Relaxed structures: I4/mmm In(101) on I4/mmm ZrAl3(001)

5 cells of In(101) on 3 of ZrAl3(001), with [10-1] along [1-10]; the film is strained by +2.5% and −2.0% in the plane and −0.1% along its normal. The learned potential PET-MAD placed the film on the substrate, for up to three pairs of terminations. DFT then relaxed up to 6 Å on each side of the interface, with the rest of the substrate held and the rest of the film rigid, and the same atoms of each slab alone.

The interface (Al36In25Zr12), relaxed in r2SCAN+rVV10:
73
Lattice="3.994 3.994 0 -7.988 3.994 0 0 0 40.96" pbc="T T F"
Al -0.006 1.996 6.539
Al -5.994 3.993 6.541
Al -2 3.993 6.541
Al 1.994 3.993 6.541
Al -4 5.99 6.539
Al -0.006 5.99 6.539
Al -3.999 3.994 8.644
Al -0.005 3.994 8.644
Al 3.989 3.994 8.644
Zr -2.001 1.996 8.74
Zr 1.993 1.996 8.74
Zr -2.001 5.99 8.74
Al -0.004 1.997 10.775
Al -5.995 3.994 10.774
Al -2.001 3.994 10.774
Al 1.994 3.994 10.774
Al -3.998 5.991 10.775
Al -0.003 5.99 10.775
Zr -1.997 1.997 12.793
Zr 1.997 1.997 12.793
Zr -1.997 5.991 12.793
Al 0 0 12.905
Al -3.994 3.994 12.905
Al 0 3.994 12.905
Al -3.994 1.997 15.046
Al 0 1.997 15.046
Al -5.991 3.994 15.046
Al -1.997 3.994 15.046
Al 1.997 3.994 15.046
Al -3.994 5.991 15.046
Al -1.996 1.997 17.175
Al 1.996 1.995 17.172
Al -1.996 5.99 17.172
Zr -3.993 3.993 17.3
Zr 0.001 3.994 17.304
Zr 3.993 3.992 17.3
Al -3.982 1.997 19.338
Al -0.007 1.995 19.342
Al -5.993 3.992 19.334
Al -1.985 4 19.337
Al 1.992 3.986 19.343
Al -3.996 5.991 19.321
Al -1.992 1.998 21.35
Al -5.997 5.971 21.337
Al -1.992 6.005 21.33
Zr -3.979 4.004 21.36
Zr 0.004 3.999 21.424
Zr -4.003 7.972 21.38
In -4.031 5.973 23.783
In 0.692 1.543 23.905
In -4.667 2.439 23.859
In -1.883 3.651 23.852
In 1.876 4.343 23.857
In -2.477 5.925 26.468
In -0.15 3.496 26.589
In -5.716 5.102 26.55
In -3.316 2.747 26.663
In 3.036 4.271 26.711
In -2.016 1.935 29.407
In 1.18 2.734 29.407
In -4.412 4.332 29.407
In -1.217 5.13 29.407
In -3.613 7.527 29.407
In -0.135 1.411 32.032
In -5.727 3.008 32.032
In -2.532 3.807 32.032
In 0.663 4.606 32.032
In -4.928 6.203 32.032
In -3.856 2.486 34.735
In -0.661 3.285 34.735
In 2.535 4.084 34.735
In -6.252 4.883 34.735
In -3.057 5.682 34.735

The strained slab of I4/mmm In(101) alone (In25), relaxed in r2SCAN+rVV10:
25
Lattice="3.994 3.994 0 -7.988 3.994 0 0 0 24" pbc="T T F"
In 0.301 1.663 6.612
In -5.291 3.261 6.615
In -2.096 4.059 6.613
In 1.099 4.859 6.614
In -4.492 6.456 6.614
In -3.521 2.635 9.306
In -0.326 3.432 9.304
In 2.868 4.231 9.304
In -5.919 5.031 9.305
In -2.722 5.829 9.306
In -1.666 2.081 11.986
In 1.529 2.879 11.986
In -7.258 3.678 11.986
In -4.063 4.477 11.986
In -0.867 5.276 11.986
In 0.214 1.556 14.611
In -5.378 3.154 14.611
In -2.182 3.952 14.611
In 1.013 4.751 14.611
In -4.579 6.349 14.611
In -3.506 2.632 17.314
In -0.311 3.431 17.314
In 2.884 4.229 17.314
In -5.903 5.028 17.314
In -2.708 5.827 17.314

The interface (Al36In25Zr12), relaxed in r2SCAN+rVV10:
73
Lattice="3.994 3.994 0 -7.988 3.994 0 0 0 40.96" pbc="T T F"
Al -2 1.998 6.522
Al 1.994 1.998 6.522
Al -2 5.992 6.522
Zr -3.996 3.992 6.694
Zr -0.002 3.992 6.694
Zr 3.992 3.992 6.694
Al -3.994 1.996 8.649
Al 0 1.996 8.649
Al -5.99 3.995 8.649
Al -1.996 3.995 8.649
Al 1.998 3.995 8.649
Al -3.994 5.99 8.649
Zr -7.984 3.992 10.666
Zr -3.99 3.992 10.666
Zr 0.004 3.992 10.666
Al -1.994 1.995 10.835
Al -5.988 5.989 10.835
Al -1.994 5.989 10.835
Al -3.994 1.997 12.924
Al 0 1.997 12.924
Al -5.991 3.994 12.924
Al -1.997 3.994 12.924
Al 1.997 3.994 12.924
Al -3.994 5.991 12.924
Al 0 0 15.066
Al -3.994 3.994 15.066
Al 0 3.994 15.066
Zr -1.997 1.997 15.178
Zr 1.997 1.997 15.178
Zr -1.997 5.991 15.178
Al -3.988 2.002 17.207
Al 0.001 2.005 17.207
Al -5.988 4 17.203
Al -1.991 3.997 17.212
Al 1.998 4.003 17.212
Al -3.991 5.997 17.199
Zr 2.003 2.011 19.247
Zr -1.99 6.003 19.244
Al 0.002 0.016 19.317
Zr -1.989 2.01 19.271
Al -3.983 4.002 19.323
Al 0.006 4.009 19.371
Al -3.986 6.008 21.348
Al -4.001 2.02 21.425
Al 0.018 2.008 21.424
Al -5.988 4.008 21.353
Al -1.994 4.024 21.426
Al 2.006 3.995 21.433
In -4.316 4.325 23.715
In -3.724 7.673 23.737
In -2.054 1.98 23.836
In 1.123 2.768 24.029
In -1.237 5.216 24.018
In -0.675 1.042 26.644
In -3.119 3.469 26.588
In -2.32 6.674 26.633
In 0.123 4.246 26.671
In -5.436 5.824 26.658
In -1.111 2.753 29.393
In 2.085 3.552 29.393
In -6.702 4.351 29.393
In -3.507 5.15 29.393
In -0.312 5.948 29.393
In -2.426 1.43 32.018
In 0.77 2.229 32.018
In -4.822 3.826 32.018
In -1.627 4.625 32.018
In -4.023 7.021 32.018
In -0.554 0.908 34.721
In -2.951 3.304 34.721
In 0.244 4.103 34.721
In -5.347 5.701 34.721
In -2.152 6.5 34.721
